Relaxed structures from a DFT study of a vacancy of Al next to interstitial H in AlN (P63mc)

They can include metastable forms and reference structures, such as a clean host or a free molecule. Learned potentials proposed many of the starting structures, and made any amorphous part.

A periodic cell (Al149HN150, net moment 2 μB), relaxed in r2SCAN:
300
Lattice="15.5355 0 0 -7.7677 13.4541 0 0 0 14.9367" pbc="T T T"
Al -0.001 1.794 0.001
Al 3.104 1.793 0.002
Al 6.21 1.79 0.001
Al 9.323 1.79 0.001
Al 12.428 1.793 0.002
Al -1.553 4.485 0.003
Al 1.551 4.485 0.003
Al 4.656 4.483 0.001
Al 10.876 4.483 0.001
Al -3.107 7.176 0.002
Al -0.001 7.175 0.002
Al 3.104 7.176 0.002
Al 6.211 7.178 0.003
Al 9.321 7.178 0.003
Al -4.661 9.867 0.002
Al -1.555 9.865 0.002
Al 1.552 9.865 0.002
Al 4.659 9.867 0.002
Al 7.766 9.868 0.001
Al -6.216 12.558 0.001
Al -3.109 12.555 0.002
Al -0.001 12.553 0.003
Al 3.107 12.555 0.002
Al 6.213 12.558 0.001
N -0.001 1.794 1.902
N 3.105 1.794 1.901
N 6.212 1.791 1.9
N 9.321 1.791 1.9
N 12.428 1.794 1.901
N -1.554 4.485 1.902
N 1.551 4.485 1.902
N 4.657 4.485 1.901
N 7.766 4.485 1.887
N 10.876 4.485 1.901
N -3.107 7.177 1.901
N -0.001 7.176 1.902
N 3.104 7.177 1.901
N 6.212 7.178 1.902
N 9.321 7.178 1.902
N -4.661 9.867 1.901
N -1.555 9.866 1.901
N 1.552 9.866 1.901
N 4.659 9.867 1.901
N 7.766 9.868 1.9
N -6.216 12.558 1.901
N -3.109 12.556 1.901
N -0.001 12.554 1.901
N 3.106 12.556 1.901
N 6.213 12.558 1.901
Al 1.552 0.898 2.491
Al 4.658 0.896 2.489
Al 7.766 0.895 2.485
Al 10.875 0.896 2.489
Al 13.981 0.898 2.491
Al -0.001 3.588 2.492
Al 3.105 3.587 2.489
Al 6.215 3.588 2.48
Al 9.318 3.588 2.48
Al 12.428 3.587 2.489
Al -1.554 6.279 2.491
Al 1.552 6.279 2.491
Al 4.658 6.279 2.487
Al 7.766 6.276 2.482
Al 10.875 6.279 2.487
Al -3.108 8.97 2.491
Al -0.001 8.969 2.491
Al 3.105 8.97 2.491
Al 6.213 8.972 2.489
Al 9.32 8.972 2.489
Al -4.662 11.661 2.491
Al -1.555 11.659 2.491
Al 1.552 11.659 2.491
Al 4.659 11.661 2.491
Al 7.766 11.662 2.491
N 1.552 0.898 4.392
N 4.658 0.897 4.388
N 7.766 0.894 4.384
N 10.875 0.897 4.388
N 13.98 0.898 4.392
N -0.001 3.588 4.391
N 3.105 3.588 4.388
N 6.214 3.588 4.383
N 9.319 3.588 4.383
N 12.428 3.588 4.388
N -1.555 6.279 4.391
N 1.552 6.279 4.391
N 4.658 6.281 4.386
N 7.766 6.28 4.386
N 10.875 6.281 4.386
N -3.108 8.97 4.39
N -0.001 8.969 4.391
N 3.106 8.97 4.39
N 6.213 8.973 4.388
N 9.32 8.973 4.388
N -4.662 11.662 4.391
N -1.555 11.66 4.39
N 1.553 11.66 4.39
N 4.659 11.662 4.391
N 7.766 11.663 4.391
Al -0.001 1.795 4.981
Al 3.107 1.795 4.98
Al 6.214 1.792 4.97
Al 9.319 1.792 4.97
Al 12.426 1.795 4.98
Al -1.555 4.485 4.98
Al 1.553 4.485 4.98
Al 4.659 4.486 4.971
Al 7.766 4.485 4.968
Al 10.874 4.486 4.971
Al -3.108 7.176 4.979
Al -0.001 7.176 4.98
Al 3.105 7.176 4.979
Al 6.211 7.179 4.971
Al 9.322 7.179 4.971
Al -4.661 9.868 4.978
Al -1.555 9.867 4.98
Al 1.552 9.867 4.98
Al 4.659 9.868 4.978
Al 7.766 9.869 4.978
Al -6.215 12.559 4.98
Al -3.108 12.558 4.979
Al -0.001 12.557 4.979
Al 3.105 12.558 4.979
Al 6.213 12.559 4.98
N -0.001 1.795 6.881
N 3.109 1.796 6.882
N 6.217 1.791 6.867
N 9.316 1.791 6.867
N 12.424 1.796 6.881
N -1.556 4.485 6.88
N 1.553 4.485 6.88
N 4.661 4.49 6.868
N 7.766 4.491 6.875
N 10.872 4.49 6.868
N -3.108 7.177 6.879
N -0.001 7.176 6.88
N 3.106 7.177 6.879
N 6.21 7.181 6.87
N 9.322 7.181 6.87
N -4.661 9.869 6.878
N -1.555 9.866 6.879
N 1.552 9.866 6.879
N 4.658 9.869 6.878
N 7.766 9.87 6.879
N -6.215 12.56 6.88
N -3.107 12.558 6.879
N -0.001 12.555 6.879
N 3.105 12.558 6.879
N 6.212 12.56 6.88
Al 7.766 6.283 7.435
Al 1.554 0.9 7.47
Al 4.665 0.9 7.47
Al 7.766 0.896 7.466
Al 10.868 0.9 7.47
Al 13.979 0.9 7.47
Al -0.001 3.589 7.468
Al 3.111 3.591 7.469
Al 6.222 3.59 7.452
Al 9.311 3.59 7.452
Al 12.422 3.591 7.469
Al -1.555 6.279 7.468
Al 1.552 6.279 7.468
Al 4.66 6.279 7.464
Al 10.873 6.279 7.464
Al -3.108 8.97 7.468
Al -0.001 8.969 7.468
Al 3.106 8.97 7.468
Al 6.212 8.973 7.464
Al 9.321 8.973 7.464
Al -4.661 11.663 7.468
Al -1.555 11.66 7.468
Al 1.552 11.66 7.468
Al 4.658 11.663 7.468
Al 7.766 11.664 7.468
N 6.054 3.492 9.319
N 9.479 3.492 9.319
N 7.766 6.366 9.337
N 1.553 0.899 9.37
N 4.657 0.884 9.37
N 7.766 0.881 9.368
N 10.875 0.884 9.37
N 13.979 0.899 9.37
N -0.001 3.588 9.368
N 3.098 3.592 9.37
N 12.435 3.592 9.37
N -1.554 6.28 9.369
N 1.551 6.28 9.369
N 4.656 6.285 9.368
N 10.877 6.285 9.368
N -3.109 8.971 9.369
N -0.001 8.968 9.369
N 3.106 8.971 9.369
N 6.212 8.975 9.366
N 9.321 8.974 9.366
N -4.664 11.66 9.368
N -1.556 11.655 9.369
N 1.553 11.655 9.369
N 4.661 11.66 9.368
N 7.766 11.663 9.369
H 7.766 5.399 9.676
Al -0.001 1.795 9.958
Al 3.111 1.795 9.958
Al 6.224 1.765 9.979
Al 9.309 1.765 9.979
Al 12.422 1.795 9.958
Al -1.55 4.488 9.961
Al 1.547 4.488 9.961
Al 4.642 4.505 9.981
Al 10.89 4.506 9.981
Al -3.103 7.179 9.959
Al -0.001 7.177 9.959
Al 3.1 7.179 9.959
Al 6.187 7.193 9.969
Al 9.346 7.193 9.969
Al -4.661 9.87 9.957
Al -1.554 9.864 9.959
Al 1.552 9.864 9.959
Al 4.658 9.87 9.957
Al 7.766 9.871 9.957
Al -3.11 12.549 9.96
Al -0.001 12.546 9.96
Al 3.107 12.549 9.96
Al -6.215 12.56 9.958
Al 6.212 12.56 9.958
N -0.001 1.794 11.859
N 3.106 1.794 11.859
N 6.211 1.778 11.868
N 9.321 1.778 11.868
N 12.427 1.794 11.859
N -1.552 4.486 11.86
N 1.55 4.486 11.86
N 4.65 4.489 11.868
N 10.883 4.489 11.868
N -3.108 7.176 11.86
N -0.001 7.175 11.859
N 3.106 7.176 11.86
N 6.209 7.181 11.859
N 9.324 7.181 11.859
N -4.662 9.866 11.858
N -1.555 9.864 11.859
N 1.552 9.864 11.859
N 4.659 9.866 11.858
N 7.766 9.868 11.858
N -6.215 12.557 11.858
N -3.11 12.552 11.86
N -0.001 12.552 11.861
N 3.107 12.552 11.86
N 6.213 12.557 11.858
N 7.766 4.479 12.027
Al 1.552 0.897 12.447
Al 13.981 0.897 12.447
Al 6.203 3.577 12.435
Al 9.33 3.577 12.435
Al -1.554 6.279 12.45
Al 1.552 6.279 12.45
Al 7.766 6.29 12.444
Al -3.109 8.969 12.449
Al -0.001 8.968 12.449
Al 3.106 8.969 12.449
Al -4.663 11.659 12.449
Al -1.555 11.657 12.45
Al 1.553 11.657 12.45
Al 4.661 11.659 12.449
Al 7.766 11.662 12.448
Al 4.655 0.89 12.451
Al 7.766 0.891 12.459
Al 10.877 0.89 12.451
Al -0.001 3.587 12.45
Al 3.101 3.586 12.452
Al 12.432 3.586 12.452
Al 4.659 6.28 12.456
Al 10.874 6.28 12.456
Al 6.212 8.974 12.45
Al 9.32 8.974 12.45
N 1.551 0.896 14.348
N 13.982 0.896 14.348
N -0.001 3.587 14.349
N -1.555 6.279 14.349
N 1.552 6.279 14.349
N -3.109 8.97 14.348
N -0.001 8.969 14.349
N 3.106 8.97 14.348
N 6.212 8.972 14.349
N 9.32 8.972 14.349
N -4.663 11.659 14.349
N -1.556 11.658 14.349
N 1.553 11.658 14.349
N 4.66 11.659 14.349
N 7.766 11.661 14.348
N 4.656 0.892 14.35
N 7.766 0.893 14.355
N 10.877 0.892 14.35
N 3.102 3.587 14.35
N 6.201 3.579 14.352
N 9.332 3.58 14.352
N 12.431 3.587 14.35
N 4.659 6.28 14.353
N 7.766 6.289 14.353
N 10.874 6.28 14.352
Al 7.766 4.481 14.91

A periodic cell (Al149HN150, charge -1, net moment 1 μB), relaxed in r2SCAN:
300
Lattice="15.5355 0 0 -7.7677 13.4541 0 0 0 14.9367" pbc="T T T"
Al 0 1.794 0.001
Al 3.106 1.794 0.001
Al 6.213 1.793 -0.001
Al 9.321 1.794 -0.001
Al 12.428 1.793 -0.001
Al 1.553 4.483 0.001
Al 0 7.174 0.002
Al 3.106 7.174 0.002
Al -4.657 9.868 0.003
Al -1.553 9.866 0.001
Al 1.553 9.866 0.003
Al 4.659 9.866 0.001
Al 7.763 9.868 0.003
Al -6.215 12.557 0.001
Al -3.107 12.557 0.002
Al -0.001 12.558 0.002
Al 3.106 12.558 0.002
Al 6.213 12.557 0.002
N 0 1.794 1.902
N 3.106 1.794 1.902
N 6.213 1.793 1.9
N 9.321 1.792 1.899
N 12.428 1.793 1.9
N -1.553 4.484 1.898
N 1.553 4.484 1.902
N 4.659 4.484 1.898
N 7.766 4.483 1.891
N 10.875 4.483 1.891
N -3.106 7.176 1.893
N 0 7.176 1.901
N 3.106 7.176 1.901
N 6.212 7.176 1.893
N 9.321 7.175 1.877
N -4.66 9.868 1.901
N -1.553 9.867 1.9
N 1.553 9.867 1.902
N 4.659 9.867 1.9
N 7.766 9.868 1.901
N -6.215 12.558 1.901
N -3.108 12.557 1.902
N -0.001 12.557 1.902
N 3.106 12.557 1.902
N 6.213 12.557 1.902
Al 1.553 0.898 2.492
Al 4.661 0.898 2.492
Al 7.768 0.899 2.491
Al 10.874 0.899 2.491
Al 13.98 0.898 2.492
Al -0.002 3.589 2.492
Al 3.108 3.589 2.492
Al 6.215 3.59 2.489
Al 9.321 3.59 2.485
Al 12.426 3.59 2.489
Al -1.556 6.278 2.489
Al 1.553 6.278 2.492
Al 4.662 6.278 2.489
Al 7.77 6.279 2.479
Al 10.871 6.279 2.479
Al -3.107 8.967 2.487
Al -0.001 8.969 2.491
Al 3.107 8.969 2.491
Al 6.213 8.967 2.487
Al 9.321 8.962 2.484
Al -4.661 11.66 2.491
Al -1.554 11.66 2.492
Al 1.553 11.661 2.492
Al 4.66 11.66 2.492
Al 7.767 11.66 2.491
N 1.553 0.898 4.392
N 4.66 0.898 4.391
N 7.767 0.898 4.39
N 10.874 0.898 4.39
N 13.981 0.898 4.391
N -0.002 3.589 4.392
N 3.107 3.589 4.392
N 6.214 3.589 4.386
N 9.321 3.589 4.381
N 12.427 3.589 4.386
N -1.555 6.279 4.386
N 1.553 6.279 4.39
N 4.661 6.279 4.386
N 7.768 6.279 4.375
N 10.873 6.279 4.375
N -3.107 8.97 4.384
N 0 8.97 4.39
N 3.106 8.97 4.39
N 6.212 8.97 4.384
N 9.321 8.967 4.385
N -4.661 11.662 4.389
N -1.554 11.661 4.391
N 1.553 11.661 4.391
N 4.66 11.661 4.391
N 7.767 11.662 4.389
Al -0.002 1.796 4.983
Al 3.107 1.796 4.983
Al 6.215 1.799 4.983
Al 9.321 1.8 4.982
Al 12.426 1.799 4.983
Al -1.559 4.487 4.985
Al 1.553 4.486 4.983
Al 4.664 4.487 4.985
Al 7.77 4.491 4.984
Al 10.872 4.491 4.984
Al -3.114 7.173 4.983
Al -0.003 7.174 4.982
Al 3.109 7.174 4.982
Al 6.22 7.173 4.983
Al 9.321 7.167 4.989
Al -4.66 9.864 4.974
Al -1.556 9.865 4.981
Al 1.553 9.866 4.981
Al 4.661 9.865 4.981
Al 7.766 9.864 4.974
Al -6.215 12.557 4.981
Al -3.107 12.558 4.981
Al -0.001 12.559 4.982
Al 3.106 12.56 4.982
Al 6.213 12.558 4.981
N -0.001 1.795 6.882
N 3.107 1.795 6.882
N 6.214 1.795 6.88
N 9.321 1.794 6.879
N 12.428 1.795 6.88
N -1.557 4.487 6.883
N 1.553 4.485 6.882
N 4.662 4.487 6.883
N 7.771 4.485 6.871
N 10.87 4.485 6.871
N -3.107 7.182 6.869
N -0.001 7.176 6.878
N 3.106 7.176 6.878
N 6.213 7.182 6.869
N 9.321 7.175 6.878
N -4.659 9.869 6.871
N -1.553 9.868 6.879
N 1.553 9.868 6.88
N 4.658 9.869 6.879
N 7.765 9.869 6.871
N -6.215 12.558 6.881
N -3.107 12.558 6.88
N -0.001 12.558 6.88
N 3.106 12.558 6.88
N 6.213 12.558 6.88
Al 9.321 8.958 7.441
Al 1.553 0.898 7.472
Al 4.663 0.9 7.471
Al 7.768 0.901 7.471
Al 10.873 0.901 7.471
Al 13.979 0.9 7.471
Al -0.004 3.591 7.474
Al 3.11 3.591 7.474
Al 6.224 3.597 7.482
Al 9.321 3.598 7.476
Al 12.417 3.597 7.482
Al -1.564 6.284 7.48
Al 1.553 6.281 7.472
Al 4.669 6.284 7.48
Al 7.775 6.284 7.535
Al 10.866 6.284 7.535
Al -3.108 8.963 7.469
Al -0.001 8.968 7.47
Al 3.107 8.968 7.47
Al 6.214 8.963 7.469
Al -4.66 11.657 7.468
Al -1.553 11.66 7.47
Al 1.553 11.661 7.47
Al 4.659 11.66 7.47
Al 7.766 11.657 7.468
N 9.321 9.048 9.342
N 1.553 0.893 9.371
N 4.657 0.889 9.37
N 7.768 0.891 9.371
N 10.873 0.891 9.371
N 13.984 0.889 9.37
N 0.001 3.585 9.372
N 3.105 3.585 9.372
N 6.205 3.562 9.376
N 9.321 3.579 9.371
N 12.436 3.562 9.376
N 7.627 6.216 9.355
N 11.014 6.216 9.355
N -1.518 6.284 9.375
N 1.553 6.279 9.371
N 4.624 6.284 9.375
N -3.094 8.974 9.369
N 0.005 8.973 9.371
N 3.101 8.973 9.371
N 6.2 8.974 9.369
N -4.661 11.657 9.369
N -1.552 11.66 9.371
N 1.553 11.661 9.37
N 4.658 11.66 9.371
N 7.766 11.657 9.369
H 9.321 8.058 9.629
Al -0.002 1.794 9.958
Al 3.108 1.794 9.958
Al 6.213 1.788 9.959
Al 9.321 1.801 9.957
Al 12.428 1.788 9.959
Al -1.563 4.489 9.953
Al 1.553 4.486 9.957
Al 4.669 4.489 9.953
Al 7.772 4.513 9.952
Al 10.869 4.513 9.952
Al -3.11 7.16 9.955
Al 0.008 7.177 9.962
Al 3.098 7.177 9.962
Al 6.216 7.16 9.955
Al -4.634 9.863 9.963
Al -1.549 9.864 9.959
Al 1.553 9.869 9.96
Al 4.655 9.864 9.959
Al 7.739 9.863 9.963
Al -6.215 12.552 9.957
Al -3.107 12.554 9.957
Al 0.001 12.558 9.959
Al 3.105 12.558 9.959
Al 6.213 12.554 9.957
N 0 1.791 11.86
N 3.106 1.791 11.86
N 6.211 1.784 11.862
N 9.321 1.787 11.861
N 12.43 1.784 11.862
N -1.552 4.483 11.86
N 1.553 4.484 11.86
N 4.657 4.483 11.86
N 7.762 4.465 11.864
N 10.879 4.465 11.864
N -3.085 7.181 11.866
N 0.007 7.179 11.864
N 3.098 7.179 11.864
N 6.191 7.181 11.866
N -4.655 9.871 11.859
N -1.551 9.868 11.861
N 1.553 9.869 11.862
N 4.656 9.868 11.861
N 7.76 9.871 11.859
N -6.215 12.555 11.86
N -3.107 12.555 11.859
N 0 12.555 11.861
N 3.106 12.555 11.861
N 6.213 12.555 11.859
N 9.321 7.178 12.081
Al 1.553 0.896 12.447
Al 4.66 0.895 12.448
Al 7.768 0.896 12.447
Al 10.873 0.896 12.447
Al 13.982 0.895 12.448
Al -0.001 3.587 12.445
Al 3.107 3.587 12.445
Al 6.212 3.581 12.441
Al 9.321 3.587 12.441
Al 12.429 3.581 12.441
Al -1.546 6.278 12.445
Al 4.652 6.278 12.445
Al 7.738 6.261 12.407
Al 10.903 6.261 12.407
Al -3.103 8.965 12.448
Al 0.001 8.969 12.449
Al 3.105 8.969 12.449
Al 6.209 8.965 12.448
Al 9.321 9.001 12.448
Al -4.659 11.663 12.448
Al -1.553 11.659 12.448
Al 1.553 11.66 12.449
Al 4.659 11.659 12.448
Al 7.764 11.663 12.448
Al 1.553 6.278 12.451
N 1.553 0.896 14.349
N 4.658 0.895 14.35
N 7.767 0.895 14.349
N 10.875 0.895 14.349
N 13.983 0.895 14.35
N 0.001 3.585 14.348
N 3.105 3.585 14.348
N 6.209 3.582 14.346
N 9.321 3.583 14.346
N 12.433 3.582 14.346
N -1.548 6.276 14.348
N 4.653 6.276 14.348
N 7.755 6.272 14.339
N 10.886 6.272 14.339
N -3.106 8.972 14.35
N 6.212 8.972 14.35
N -4.66 11.662 14.349
N -1.554 11.661 14.35
N 4.66 11.661 14.35
N 7.766 11.662 14.349
N 1.553 6.277 14.352
N 0 8.97 14.351
N 3.105 8.97 14.351
N 9.321 8.983 14.354
N 1.553 11.66 14.351
Al -1.554 4.483 14.934
Al 4.66 4.483 14.934
Al 7.766 4.482 14.925
Al 10.876 4.482 14.925
Al -3.106 7.173 14.928
Al 6.211 7.173 14.928
Al 9.321 7.169 14.902

A periodic cell (Al149HN150, charge -2), relaxed in r2SCAN:
300
Lattice="15.5355 0 0 -7.7677 13.4541 0 0 0 14.9367" pbc="T T T"
Al -0.002 1.787 0.003
Al 3.106 1.795 0.004
Al 6.213 1.787 0.003
Al 9.299 1.78 0.016
Al 12.448 1.78 0.016
Al -1.557 4.478 0.002
Al 1.553 4.485 0.003
Al 4.659 4.485 0.003
Al 7.769 4.478 0.002
Al 10.874 4.475 0.002
Al -3.106 7.175 0.001
Al -0.001 7.171 0.003
Al 3.106 7.189 -0.001
Al 6.213 7.171 0.003
Al 9.318 7.175 0.001
Al -4.662 9.868 0.001
Al -6.209 12.558 0.006
Al -3.115 12.558 0.006
N 0.001 1.796 1.905
N 3.106 1.796 1.905
N 6.211 1.795 1.905
N 9.315 1.803 1.907
N 12.432 1.803 1.907
N -1.555 4.485 1.903
N 1.553 4.483 1.904
N 4.659 4.483 1.904
N 7.766 4.485 1.903
N 10.874 4.486 1.904
N -3.109 7.174 1.903
N -0.004 7.167 1.905
N 3.106 7.172 1.903
N 6.215 7.167 1.905
N 9.321 7.174 1.903
N -4.662 9.866 1.903
N -1.558 9.865 1.901
N 1.549 9.857 1.903
N 4.663 9.857 1.903
N 7.769 9.865 1.901
N -6.208 12.56 1.908
N -3.116 12.56 1.908
N -0.019 12.562 1.906
N 6.231 12.563 1.906
N 3.106 12.579 2.194
Al 1.551 0.896 2.492
Al 4.66 0.896 2.492
Al 7.772 0.887 2.49
Al 10.873 0.886 2.51
Al 13.975 0.887 2.49
Al -0.002 3.586 2.49
Al 3.106 3.588 2.492
Al 6.214 3.586 2.49
Al 9.319 3.585 2.494
Al 12.428 3.585 2.494
Al -1.554 6.278 2.491
Al 1.554 6.281 2.488
Al 4.658 6.281 2.488
Al 7.765 6.278 2.491
Al 10.874 6.278 2.491
Al -3.105 8.971 2.487
Al 0.006 8.974 2.48
Al 3.106 8.983 2.479
Al 6.205 8.974 2.48
Al 9.317 8.971 2.487
Al -4.662 11.66 2.493
Al -1.552 11.663 2.485
Al 1.572 11.675 2.458
Al 4.639 11.675 2.458
Al 7.763 11.663 2.485
N 1.554 0.899 4.394
N 4.657 0.899 4.394
N 7.764 0.901 4.395
N 13.983 0.902 4.395
N 10.873 0.957 4.428
N 0 3.59 4.393
N 3.106 3.588 4.394
N 6.212 3.59 4.393
N 9.315 3.6 4.395
N 12.432 3.6 4.395
N -1.557 6.278 4.393
N 1.552 6.276 4.391
N 4.66 6.276 4.391
N 7.768 6.278 4.393
N 10.874 6.28 4.393
N -3.111 8.967 4.39
N -0.01 8.959 4.387
N 3.106 8.965 4.389
N 6.221 8.959 4.387
N 9.323 8.967 4.39
N 1.507 11.636 4.405
N 4.704 11.636 4.405
N -4.662 11.659 4.394
N -1.569 11.659 4.391
N 7.78 11.659 4.39
Al 3.106 12.556 4.836
Al -0.003 1.793 4.979
Al 3.106 1.794 4.982
Al 6.214 1.793 4.979
Al 9.318 1.803 4.988
Al 12.429 1.803 4.988
Al -1.553 4.488 4.982
Al 1.552 4.486 4.98
Al 4.659 4.486 4.98
Al 7.765 4.488 4.982
Al 10.874 4.485 4.981
Al -3.108 7.176 4.98
Al -0.002 7.176 4.976
Al 3.106 7.179 4.974
Al 6.213 7.176 4.976
Al 9.32 7.176 4.979
Al -4.662 9.865 4.979
Al -1.553 9.866 4.973
Al 1.546 9.865 4.969
Al 4.665 9.865 4.969
Al 7.765 9.866 4.973
Al -6.214 12.556 4.979
Al -3.11 12.556 4.979
Al -0.005 12.551 4.974
Al 6.217 12.551 4.974
N 3.106 12.558 6.818
N 0.004 1.797 6.879
N 3.106 1.795 6.882
N 6.208 1.797 6.879
N 9.311 1.802 6.887
N 12.436 1.802 6.887
N -1.553 4.487 6.883
N 1.553 4.484 6.881
N 4.659 4.484 6.881
N 7.765 4.487 6.883
N 10.873 4.487 6.882
N -3.109 7.176 6.882
N -0.002 7.173 6.878
N 3.106 7.169 6.875
N 6.214 7.172 6.878
N 9.32 7.176 6.882
N -4.662 9.865 6.881
N -1.557 9.865 6.875
N 1.55 9.856 6.872
N 4.661 9.856 6.872
N 7.769 9.865 6.875
N -6.212 12.558 6.88
N -3.111 12.558 6.88
N -0.012 12.562 6.876
N 6.223 12.562 6.876
Al 10.874 0.882 7.436
Al 1.563 11.665 7.429
Al 4.648 11.665 7.429
Al 1.552 0.896 7.47
Al 4.659 0.896 7.47
Al 7.764 0.896 7.465
Al 13.983 0.896 7.465
Al -0.001 3.588 7.471
Al 3.106 3.588 7.471
Al 6.212 3.588 7.471
Al 9.319 3.588 7.472
Al 12.428 3.588 7.472
Al -1.553 6.28 7.472
Al 1.553 6.28 7.469
Al 4.659 6.28 7.469
Al 7.765 6.28 7.472
Al 10.874 6.279 7.472
Al -3.106 8.971 7.471
Al 0 8.971 7.465
Al 3.106 8.969 7.458
Al 6.211 8.971 7.465
Al 9.318 8.971 7.471
Al -4.662 11.661 7.471
Al -1.554 11.66 7.466
Al 7.765 11.66 7.466
N 10.873 0.893 9.347
N 1.553 11.66 9.335
N 4.658 11.66 9.335
N 1.553 0.897 9.369
N 4.659 0.897 9.369
N 7.763 0.9 9.36
N 13.984 0.9 9.36
N -0.001 3.588 9.371
N 3.106 3.588 9.371
N 6.212 3.588 9.37
N 9.32 3.591 9.37
N 12.427 3.591 9.37
N -1.555 6.279 9.371
N 1.552 6.278 9.368
N 4.66 6.278 9.368
N 7.766 6.279 9.371
N 10.874 6.28 9.372
N -3.108 8.97 9.371
N -0.005 8.968 9.361
N 3.106 8.965 9.352
N 6.216 8.968 9.361
N 9.32 8.97 9.371
N -4.662 11.66 9.37
N -1.558 11.658 9.362
N 7.769 11.658 9.362
Al 9.323 1.787 9.947
Al 12.424 1.787 9.947
Al 1.556 9.872 9.949
Al 4.656 9.872 9.949
Al 0.007 12.554 9.949
Al 6.205 12.554 9.949
Al -0.004 1.791 9.961
Al 3.106 1.792 9.962
Al 6.216 1.791 9.961
Al -1.555 4.484 9.962
Al 1.552 4.487 9.962
Al 4.66 4.487 9.962
Al 7.767 4.484 9.962
Al 10.874 4.484 9.963
Al -3.107 7.177 9.963
Al 0 7.181 9.963
Al 3.106 7.182 9.96
Al 6.211 7.181 9.963
Al 9.319 7.177 9.963
Al -4.662 9.867 9.963
Al -1.55 9.869 9.964
Al 7.761 9.869 9.964
Al 3.106 12.547 9.951
Al -6.219 12.555 9.962
Al -3.105 12.555 9.962
N 9.321 1.793 11.845
N 12.426 1.793 11.845
N 1.556 9.857 11.83
N 4.655 9.857 11.83
N 3.106 12.55 11.836
N -0.006 12.565 11.83
N 6.218 12.565 11.83
N 0 1.795 11.858
N 3.106 1.794 11.86
N 6.212 1.795 11.858
N -1.555 4.484 11.861
N 1.552 4.484 11.86
N 4.66 4.484 11.86
N 7.767 4.484 11.861
N 10.874 4.484 11.861
N -3.108 7.176 11.862
N -0.002 7.175 11.859
N 3.106 7.171 11.856
N 6.213 7.175 11.859
N 9.32 7.176 11.862
N -4.662 9.866 11.862
N -1.552 9.867 11.861
N 7.763 9.867 11.861
N -6.215 12.557 11.858
N -3.109 12.557 11.858
Al 7.771 0.885 12.446
Al 10.873 0.87 12.422
Al 13.976 0.885 12.446
Al 9.32 3.578 12.449
Al 12.427 3.578 12.449
Al 3.106 8.982 12.448
Al 1.55 0.894 12.451
Al 4.661 0.894 12.451
Al -0.002 3.585 12.452
Al 3.106 3.588 12.451
Al 6.213 3.585 12.452
Al -1.552 6.279 12.453
Al 1.553 6.283 12.452
Al 4.658 6.283 12.452
Al 7.763 6.279 12.452
Al 10.874 6.278 12.453
Al -3.103 8.973 12.455
Al 0.014 8.98 12.463
Al 6.197 8.98 12.462
Al 9.314 8.973 12.455
Al -4.662 11.662 12.453
Al -1.539 11.666 12.461
Al 1.557 11.658 12.501
Al 4.655 11.658 12.501
Al 7.751 11.666 12.461
N 7.755 0.899 14.345
N 13.992 0.899 14.345
N 10.873 0.968 14.317
N 9.32 3.579 14.349
N 12.427 3.579 14.349
N 3.106 8.961 14.342
N 1.398 11.587 14.296
N 4.813 11.587 14.296
N 1.558 0.901 14.351
N 4.653 0.901 14.351
N 0.001 3.586 14.351
N 3.106 3.587 14.35
N 6.211 3.586 14.351
N -1.559 6.267 14.351
N 1.553 6.271 14.351
N 4.658 6.271 14.351
N 7.77 6.267 14.351
N 10.874 6.273 14.352
N -0.011 8.937 14.354
N 6.222 8.937 14.354
N -3.11 8.966 14.352
N 9.321 8.966 14.352
N -4.662 11.661 14.351
N -1.594 11.666 14.353
N 7.806 11.666 14.353
H 3.106 13.439 14.639
Al -1.541 9.873 14.93
Al 1.56 9.912 14.926
Al 4.652 9.912 14.926
Al 7.752 9.873 14.93
Al 0.018 12.532 14.931
Al 6.194 12.532 14.931
